Relaxed surfaces of NaAlMnO4 (Pmmn)

Miller indices refer to the conventional cell with roughly a = 5.6 Å, b = 11.2 Å, c = 4.9 Å. A slab's termination, or an adsorbate's site, needn't be the most stable one. Unless it was free, the lattice is the bulk crystal's, which may come from another functional.

A (010) slab (8 Al, 8 Mn, 8 Na and 32 O atoms), relaxed in r2SCAN:
56
Lattice="5.6426 0 0 0 9.7655 0 0 0 26.0025" pbc="T T F"
Na 4.232 1.55 7.705
Na 1.411 6.427 7.698
O 2.843 0.764 9.226
O 5.621 0.764 9.226
O 1.411 3.184 9.228
O 4.232 3.186 9.216
O 0.007 5.648 9.225
O 2.814 5.648 9.225
O 1.411 8.061 9.201
O 4.232 8.076 9.249
Al 1.411 9.708 10.106
Mn 0.012 2.387 10.226
Mn 2.809 2.387 10.226
Al 1.411 4.814 10.184
Al 4.232 4.834 10.17
Mn 2.827 7.27 10.229
Mn 5.637 7.27 10.229
Al 4.232 9.708 10.246
O 1.411 1.552 11.177
O 4.232 1.591 11.212
O 2.825 4.018 11.186
O 5.639 4.018 11.186
O 1.411 6.442 11.196
O 4.232 6.465 11.2
O 0.014 8.901 11.188
O 2.807 8.901 11.188
Na 4.232 3.144 12.991
Na 1.411 4.88 13.022
Na 4.232 8.027 13.011
Na 1.411 9.763 12.98
O 1.411 1.559 14.806
O 4.232 1.582 14.803
O 0.014 4.019 14.815
O 2.807 4.019 14.815
O 1.411 6.435 14.826
O 4.232 6.474 14.791
O 2.825 8.901 14.817
O 5.639 8.901 14.817
Mn 2.827 2.387 15.774
Mn 5.637 2.387 15.774
Al 4.232 4.825 15.756
Mn 0.012 7.27 15.777
Mn 2.809 7.27 15.777
Al 1.411 9.697 15.819
Al 4.232 9.717 15.832
Al 1.411 4.825 15.897
O 0.007 0.765 16.777
O 2.814 0.765 16.777
O 1.411 3.178 16.802
O 4.232 3.193 16.754
O 2.843 5.647 16.777
O 5.621 5.647 16.777
O 1.411 8.067 16.775
O 4.232 8.069 16.787
Na 1.411 1.544 18.304
Na 4.232 6.433 18.297

A (010) slab (8 Al, 8 Mn, 8 Na and 32 O atoms), relaxed in r2SCAN with the first 20 atoms held:
56
Lattice="5.6426 0 0 0 9.7655 0 0 0 24.205" pbc="T T F"
Na 1.411 1.706 11.204
Na 4.232 4.83 11.204
Na 1.411 6.589 11.204
Na 4.232 9.712 11.204
O 2.833 0.813 13.011
O 5.63 0.813 13.011
O 1.411 3.233 13.001
O 4.232 3.273 13.036
O 2.833 5.695 13.011
O 5.63 5.695 13.011
O 1.411 8.116 13.001
O 4.232 8.155 13.036
Al 1.411 4.873 13.936
Al 1.411 9.756 13.936
Mn 0 2.441 13.999
Mn 2.821 2.441 13.999
Mn 0 7.324 13.999
Mn 2.821 7.324 13.999
Al 4.232 0.009 14.062
Al 4.232 4.892 14.062
O 4.232 1.664 7.549
O 4.232 6.547 7.549
O 1.411 1.647 7.586
O 0.013 4.07 7.601
O 2.808 4.07 7.601
O 1.411 6.529 7.586
O 0.013 8.952 7.601
O 2.808 8.952 7.601
Al 4.232 0.023 8.439
Al 4.232 4.906 8.439
Al 1.411 0.003 8.538
Mn 2.825 2.469 8.466
Mn 5.639 2.469 8.466
Al 1.411 4.886 8.538
Mn 2.825 7.352 8.466
Mn 5.639 7.352 8.466
O 2.83 0.824 9.51
O 5.634 0.824 9.51
O 1.411 3.245 9.523
O 4.232 3.268 9.497
O 2.83 5.706 9.51
O 5.634 5.706 9.51
O 1.411 8.128 9.523
O 4.232 8.151 9.497
O 1.411 1.61 14.991
O 4.232 1.633 15.025
O 0.012 4.078 15.028
O 2.81 4.078 15.028
O 1.411 6.493 14.991
O 4.232 6.516 15.025
O 0.012 8.961 15.028
O 2.81 8.961 15.028
Na 4.232 3.167 16.626
Na 4.232 8.05 16.626
Na 1.411 0.13 16.682
Na 1.411 5.013 16.682
